Relaxed surfaces of Ho2PtGe6 (Cmce)

Miller indices refer to the conventional cell with roughly a = 8.1 Å, b = 8.0 Å, c = 21.4 Å. A slab's termination, or an adsorbate's site, needn't be the most stable one. Unless it was free, the lattice is the bulk crystal's, which may come from another functional.

A (001) slab with Ge10 beyond the crystal's formula (34 Ge, 8 Ho and 4 Pt atoms), relaxed in r2SCAN:
46
Lattice="5.6989 0 0 -0.0581 5.6986 0 0 0 41.757" pbc="T T F"
Ge 0.712 0.719 7.298
Ge 2.266 2.29 8.762
Ge 4.82 2.292 8.754
Ge 2.243 4.843 8.754
Ge 4.797 4.846 8.759
Ge 1.965 1.985 11.239
Ge 5.121 1.992 11.235
Ge 1.94 5.141 11.235
Ge 5.095 5.147 11.235
Pt 3.531 3.567 12.422
Ho 3.546 0.724 13.678
Ho 0.688 3.554 13.678
Ge 0.668 0.675 14.554
Ge 3.566 3.603 14.851
Ge 2.076 2.098 16.056
Ge 4.972 5.023 16.368
Ho 4.954 2.142 17.198
Ho 2.091 4.976 17.198
Pt 2.111 2.132 18.506
Ge 0.543 0.548 19.649
Ge 3.709 0.555 19.645
Ge 0.517 3.715 19.645
Ge 3.683 3.721 19.64
Ge 0.862 0.871 22.117
Ge 3.396 0.865 22.112
Ge 0.831 3.404 22.112
Ge 3.363 3.398 22.108
Pt 4.931 4.982 23.251
Ho 4.97 2.126 24.559
Ho 2.076 4.991 24.559
Ge 2.152 2.174 25.389
Ge 4.897 4.947 25.701
Ge 0.746 0.754 26.906
Ge 3.489 3.525 27.203
Ho 3.567 0.704 28.079
Ho 0.668 3.574 28.079
Pt 0.711 0.718 29.335
Ge 2.275 2.298 30.522
Ge 4.818 2.291 30.522
Ge 2.242 4.841 30.522
Ge 4.786 4.835 30.518
Ge 1.976 1.997 32.998
Ge 5.121 1.994 33.003
Ge 1.941 5.141 33.003
Ge 5.087 5.139 32.995
Ge 3.532 3.568 34.459

A (001) slab (24 Ge, 8 Ho and 4 Pt atoms), relaxed in r2SCAN:
36
Lattice="5.6989 0 0 -0.0581 5.6986 0 0 0 34.5709" pbc="T T F"
Ge 5.049 1.988 7.357
Ge 1.937 5.069 7.357
Ge 5.202 5.256 8.068
Ge 1.729 1.747 8.191
Pt 3.477 3.513 8.658
Ho 3.589 0.72 10.184
Ho 0.683 3.596 10.184
Ge 0.709 0.716 10.879
Ge 3.582 3.618 11.152
Ge 2.109 2.131 12.457
Ge 4.95 5 12.776
Ho 4.979 2.154 13.586
Ho 2.104 5.001 13.586
Pt 2.131 2.153 14.911
Ge 0.562 0.568 16.051
Ge 3.726 0.571 16.05
Ge 0.533 3.731 16.05
Ge 3.699 3.737 16.054
Ge 0.879 0.888 18.517
Ge 3.411 0.882 18.521
Ge 0.847 3.42 18.521
Ge 3.383 3.417 18.52
Pt 4.951 5.002 19.66
Ho 4.982 2.152 20.985
Ho 2.101 5.004 20.985
Ge 2.129 2.151 21.795
Ge 4.93 4.98 22.114
Ge 0.761 0.769 23.419
Ge 3.529 3.566 23.692
Ho 3.562 0.747 24.387
Ho 0.711 3.569 24.387
Pt 0.657 0.664 25.913
Ge 4.549 4.596 26.38
Ge 2.382 2.406 26.503
Ge 4.815 2.22 27.214
Ge 2.171 4.838 27.214

A (001) slab with Ge4 beyond the crystal's formula (52 Ge, 16 Ho and 8 Pt atoms), relaxed in r2SCAN:
76
Lattice="5.6989 0 0 0.1161 11.3972 0 0 0 39.4858" pbc="T T F"
Ge 3.455 6.343 8.032
Ge 0.248 6.311 8.609
Ge 0.878 2.134 9.694
Ge 3.584 10.536 9.707
Ge 3.459 4.786 10.081
Ge 3.567 7.962 10.068
Ge 0.995 4.603 10.315
Ge 1.086 7.954 10.251
Ge 3.265 2.307 10.513
Ge 1.243 10.395 10.61
Pt 5.024 0.637 11.062
Pt 5.094 6.327 11.278
Ho 5.091 3.512 12.604
Ho 2.249 6.342 12.635
Ho 4.999 9.189 12.563
Ho 2.157 0.684 12.692
Ge 2.267 3.492 13.424
Ge 2.202 9.17 13.4
Ge 4.97 0.698 13.575
Ge 5.035 6.409 13.733
Ge 0.796 4.877 14.945
Ge 0.819 10.591 14.903
Ge 3.587 2.084 15.202
Ge 3.623 7.781 15.28
Ho 3.662 10.624 16.037
Ho 0.742 2.065 16.052
Ho 3.629 4.916 16.074
Ho 0.79 7.763 16.069
Pt 0.772 4.916 17.39
Pt 0.818 10.62 17.364
Ge 2.303 0.801 18.503
Ge 4.834 0.805 18.511
Ge 2.343 3.331 18.516
Ge 4.875 3.335 18.522
Ge 2.372 6.496 18.515
Ge 4.9 6.504 18.516
Ge 2.392 9.03 18.499
Ge 4.922 9.036 18.501
Ge 1.987 0.489 20.973
Ge 5.155 0.482 20.977
Ge 5.187 3.646 20.992
Ge 2.019 3.651 20.983
Ge 2.056 6.182 20.979
Ge 5.225 6.18 20.983
Ge 5.248 9.349 20.964
Ge 2.077 9.355 20.964
Pt 3.582 2.064 22.125
Pt 3.651 7.773 22.096
Ho 3.622 4.913 23.439
Ho 0.809 7.766 23.411
Ho 3.668 10.614 23.414
Ho 0.728 2.075 23.451
Ge 0.802 10.631 24.208
Ge 0.769 4.931 24.284
Ge 3.675 7.728 24.542
Ge 3.581 2.041 24.585
Ge 2.215 9.259 25.754
Ge 2.151 3.55 25.912
Ge 4.966 0.623 26.09
Ge 5.145 6.342 26.059
Ho 5.037 3.534 26.795
Ho 2.063 0.641 26.924
Ho 2.27 6.363 26.882
Ho 5.126 9.193 26.851
Pt 2.272 9.179 28.208
Pt 2.203 3.488 28.425
Ge 4.005 1.848 28.877
Ge 0.444 5.159 28.975
Ge 3.872 7.456 29.172
Ge 3.963 10.804 29.237
Ge 0.636 7.638 29.406
Ge 0.745 10.814 29.418
Ge 0.647 1.991 29.78
Ge 3.756 4.986 29.792
Ge 3.122 9.163 30.877
Ge 0.63 9.196 31.453

A (001) slab with Ge6Ho4 beyond the crystal's formula (30 Ge, 12 Ho and 4 Pt atoms), relaxed in r2SCAN:
46
Lattice="5.6989 0 0 -0.0581 5.6986 0 0 0 43.1254" pbc="T T F"
Ge 3.562 3.598 7.718
Ho 3.568 0.738 9.016
Ho 0.702 3.576 9.016
Ge 0.682 0.689 9.767
Ge 3.575 3.611 10.122
Ge 2.081 2.102 11.318
Ge 4.988 5.039 11.618
Ho 4.956 2.149 12.465
Ho 2.098 4.977 12.465
Pt 2.105 2.127 13.767
Ge 0.541 0.547 14.92
Ge 3.707 0.556 14.905
Ge 0.518 3.713 14.905
Ge 3.683 3.72 14.893
Ge 0.862 0.871 17.379
Ge 3.394 0.864 17.372
Ge 0.83 3.403 17.372
Ge 3.362 3.397 17.359
Pt 4.928 4.978 18.508
Ho 4.971 2.127 19.82
Ho 2.076 4.992 19.82
Ge 2.149 2.171 20.653
Ge 4.896 4.946 20.955
Ge 0.745 0.752 22.17
Ge 3.492 3.528 22.472
Ho 3.565 0.706 23.305
Ho 0.67 3.572 23.305
Pt 0.713 0.72 24.617
Ge 4.779 4.828 25.746
Ge 2.279 2.302 25.766
Ge 4.811 2.296 25.754
Ge 2.246 4.834 25.754
Ge 1.958 1.978 28.232
Ge 5.123 1.986 28.22
Ge 1.934 5.143 28.22
Ge 5.1 5.152 28.206
Pt 3.536 3.572 29.359
Ho 3.543 0.721 30.66
Ho 0.685 3.55 30.66
Ge 0.653 0.66 31.508
Ge 3.56 3.596 31.807
Ge 2.066 2.087 33.003
Ge 4.959 5.009 33.358
Ho 4.939 2.123 34.109
Ho 2.072 4.961 34.109
Ge 2.079 2.1 35.408
